Relaxed crystal structures

TlPrTe2 (R-3m), relaxed in PBE:
{"group": "R-3m", "cell": {"a": 4.605, "c": 24.561}, "sites": [["Tl", "3a", 0, 0, 0], ["Pr", "3b", 0, 0, 0.5], ["Te", "6c", 0, 0, 0.2406]]}

CsPrTe2 (R-3m), relaxed in PBE:
{"group": "R-3m", "cell": {"a": 4.758, "c": 31.434}, "sites": [["Cs", "3a", 0, 0, 0], ["Pr", "3b", 0, 0, 0.5], ["Te", "6c", 0, 0, 0.1122]]}

CsPrBi2 (R-3m), relaxed in PBE:
{"group": "R-3m", "cell": {"a": 4.627, "c": 28.836}, "sites": [["Cs", "3a", 0, 0, 0], ["Pr", "3b", 0, 0, 0.5], ["Bi", "6c", 0, 0, 0.2321]]}
